Relaxed structures: NiAl3 with Co on 2 of 8 Ni sites and In on 10 of 24 Al sites

The cell and atoms relaxed within their starting symmetry. The learned potential PET-MAD chose the sites of any additives.

The crystal (Al14Co2In10Ni6), relaxed in r2SCAN:
{"group": "Cm", "cell": {"a": 10.153, "b": 14.822, "c": 8.619, "beta": 125.83}, "sites": [["Al", "4b", 0.0112, 0.3425, 0.1635], ["Al", "4b", 0.0229, 0.1545, 0.1595], ["Al", "4b", 0.2301, 0.0972, 0.8296], ["Al", "4b", 0.231, 0.4035, 0.8341], ["Al", "4b", 0.3546, 0.0951, 0.3352], ["Al", "4b", 0.3958, 0.1538, 0.6717], ["Al", "4b", 0.399, 0.3457, 0.6764], ["Co", "4b", 0.3467, 0.2503, 0.8723], ["In", "2a", 0.0648, 0.5, 0.9786], ["In", "2a", 0.0882, 0, 0.996], ["In", "2a", 0.1645, 0.5, 0.4954], ["In", "2a", 0.1673, 0, 0.492], ["In", "4b", 0.0895, 0.2553, 0.5146], ["In", "4b", 0.1687, 0.2492, 0.0041], ["In", "4b", 0.3476, 0.399, 0.3213], ["Ni", "2a", 0.4055, 0, 0.131], ["Ni", "2a", 0.4121, 0.5, 0.1211], ["Ni", "2a", 0.4773, 0, 0.6297], ["Ni", "2a", 0.4805, 0.5, 0.6411], ["Ni", "4b", 0.2727, 0.2432, 0.3753]]}
